Relaxed crystal structures

Fe2(C2H10N2)(SO4)2F2·2H2O (P-1), relaxed in r2SCAN+rVV10:
{"group": "P-1", "cell": {"a": 4.948, "b": 7.246, "c": 9.081, "alpha": 72.35, "beta": 85.65, "gamma": 72.37}, "sites": [["N", "2i", 0.0847, 0.2181, 0.5485], ["H", "2i", 0.0724, 0.7886, 0.5174], ["H", "2i", 0.1084, 0.1051, 0.6522], ["H", "2i", 0.1935, 0.5607, 0.3652], ["H", "2i", 0.1672, 0.4168, 0.6539], ["H", "2i", 0.2757, 0.1926, 0.492], ["H", "2i", 0.4606, 0.9486, 0.1688], ["H", "2i", 0.4684, 0.7397, 0.1534], ["Fe", "1a", 0, 0, 0], ["Fe", "1c", 0, 0.5, 0], ["C", "2i", 0.0085, 0.4185, 0.5762], ["O", "2i", 0.2877, 0.9034, 0.8262], ["O", "2i", 0.2463, 0.3144, 0.2046], ["O", "2i", 0.3552, 0.5465, 0.8531], ["O", "2i", 0.3419, 0.8608, 0.1745], ["O", "2i", 0.3909, 0.7827, 0.602], ["S", "2i", 0.4467, 0.7261, 0.7708], ["F", "2i", 0.0828, 0.2575, 0.9282]]}

NiC8O2N6H12S2 (P21/c), relaxed in r2SCAN+rVV10:
{"group": "P2_1/c", "cell": {"a": 7.964, "b": 9.779, "c": 11.494, "beta": 128.73}, "sites": [["Ni", "2a", 0, 0, 0], ["C", "4e", 0.0851, 0.2026, 0.4499], ["C", "4e", 0.136, 0.0644, 0.3176], ["C", "4e", 0.2979, 0.1036, 0.7875], ["C", "4e", 0.372, 0.7347, 0.0018], ["O", "4e", 0.3081, 0.5185, 0.5633], ["N", "4e", 0.0197, 0.2028, 0.9724], ["N", "4e", 0.125, 0.0318, 0.2154], ["N", "4e", 0.1626, 0.092, 0.4383], ["H", "4e", 0.1979, 0.195, 0.7373], ["H", "4e", 0.201, 0.7127, 0.9363], ["H", "4e", 0.239, 0.0261, 0.7018], ["H", "4e", 0.3043, 0.065, 0.8794], ["H", "4e", 0.4085, 0.7193, 0.4335], ["H", "4e", 0.4644, 0.6413, 0.0557], ["S", "4e", 0.4373, 0.6478, 0.6449]]}

Fe2(C2O4)(HPO4)2·2H2O (P-1), relaxed in r2SCAN+rVV10:
{"group": "P-1", "cell": {"a": 4.986, "b": 7.557, "c": 7.565, "alpha": 96.18, "beta": 101.23, "gamma": 106.93}, "sites": [["Fe", "2i", 0.0374, 0.257, 0.2974], ["H", "2i", 0.2503, 0.0808, 0.6063], ["H", "2i", 0.2529, 0.3986, 0.9784], ["H", "2i", 0.4521, 0.9605, 0.6707], ["C", "2i", 0.1256, 0.9738, 0.0533], ["P", "2i", 0.3567, 0.4546, 0.7122], ["O", "2i", 0.2042, 0.8528, 0.9716], ["O", "2i", 0.2092, 0.6003, 0.673], ["O", "2i", 0.23, 0.0593, 0.2161], ["O", "2i", 0.2295, 0.3358, 0.8515], ["O", "2i", 0.2514, 0.9532, 0.6177], ["O", "2i", 0.2991, 0.3087, 0.5409], ["O", "2i", 0.3176, 0.4504, 0.2057]]}

NiC6ON2H4Cl2 (P2/c), relaxed in r2SCAN+rVV10:
{"group": "P2/c", "cell": {"a": 3.496, "b": 8.856, "c": 11.833, "beta": 95.26}, "sites": [["Ni", "2a", 0, 0, 0], ["C", "4g", 0.0283, 0.249, 0.1908], ["C", "4g", 0.0378, 0.4847, 0.6917], ["C", "4g", 0.0674, 0.3854, 0.131], ["O", "2e", 0, 0.02, 0.25], ["N", "4g", 0.0391, 0.1066, 0.157], ["H", "4g", 0.072, 0.3763, 0.6514], ["H", "4g", 0.1258, 0.3835, 0.043], ["Cl", "4g", 0.4848, 0.1646, 0.9375]]}

Gd4C2I5 (C2/m), relaxed in r2SCAN+rVV10:
{"group": "C2/m", "cell": {"a": 19.475, "b": 3.936, "c": 8.542, "beta": 103.17}, "sites": [["Gd", "4i", 0.1531, 0, 0.5809], ["Gd", "4i", 0.4991, 0, 0.3127], ["C", "4i", 0.0371, 0, 0.5185], ["I", "2a", 0, 0, 0], ["I", "4i", 0.3316, 0, 0.6898], ["I", "4i", 0.3354, 0, 0.1408]]}

NpH3CPO5 (P-1), relaxed in r2SCAN+rVV10:
{"group": "P-1", "cell": {"a": 6.244, "b": 6.67, "c": 7.059, "alpha": 90.68, "beta": 100.65, "gamma": 97.5}, "sites": [["Np", "2i", 0.0222, 0.3541, 0.253], ["H", "2i", 0.4081, 0.0831, 0.6895], ["H", "2i", 0.4194, 0.1219, 0.9415], ["H", "2i", 0.4529, 0.3334, 0.7942], ["C", "2i", 0.3677, 0.1806, 0.7993], ["P", "2i", 0.0806, 0.1905, 0.7594], ["O", "2i", 0.014, 0.3168, 0.5809], ["O", "2i", 0.026, 0.32, 0.923], ["O", "2i", 0.0511, 0.0197, 0.2592], ["O", "2i", 0.2642, 0.7013, 0.7983], ["O", "2i", 0.308, 0.4112, 0.3048]]}

UH3CPO5 (P-1), relaxed in r2SCAN+rVV10:
{"group": "P-1", "cell": {"a": 6.338, "b": 6.684, "c": 7.116, "alpha": 90.43, "beta": 101.03, "gamma": 98.16}, "sites": [["U", "2i", 0.0233, 0.3568, 0.2537], ["H", "2i", 0.4069, 0.0877, 0.7008], ["H", "2i", 0.4121, 0.1246, 0.9499], ["H", "2i", 0.4495, 0.3372, 0.8052], ["C", "2i", 0.3644, 0.1839, 0.8083], ["P", "2i", 0.081, 0.1913, 0.7619], ["O", "2i", 0.0193, 0.318, 0.5835], ["O", "2i", 0.0243, 0.3203, 0.9222], ["O", "2i", 0.0498, 0.0191, 0.2588], ["O", "2i", 0.2632, 0.7016, 0.7978], ["O", "2i", 0.3089, 0.4186, 0.3046]]}

FeCH3PO3·H2O (P21), relaxed in r2SCAN+rVV10:
{"group": "P2_1", "cell": {"a": 5.662, "b": 4.751, "c": 8.596, "beta": 90.47}, "sites": [["Fe", "2a", 0.2458, 0, 0.4737], ["H", "2a", 0.0804, 0.4263, 0.9465], ["H", "2a", 0.0866, 0.3939, 0.2861], ["H", "2a", 0.2536, 0.1203, 0.9115], ["H", "2a", 0.3571, 0.4511, 0.2976], ["H", "2a", 0.3925, 0.444, 0.9623], ["C", "2a", 0.2458, 0.3485, 0.8986], ["P", "2a", 0.2614, 0.4364, 0.697], ["O", "2a", 0.0533, 0.287, 0.6106], ["O", "2a", 0.2401, 0.3025, 0.2835], ["O", "2a", 0.2543, 0.7526, 0.6782], ["O", "2a", 0.4868, 0.2978, 0.6288]]}
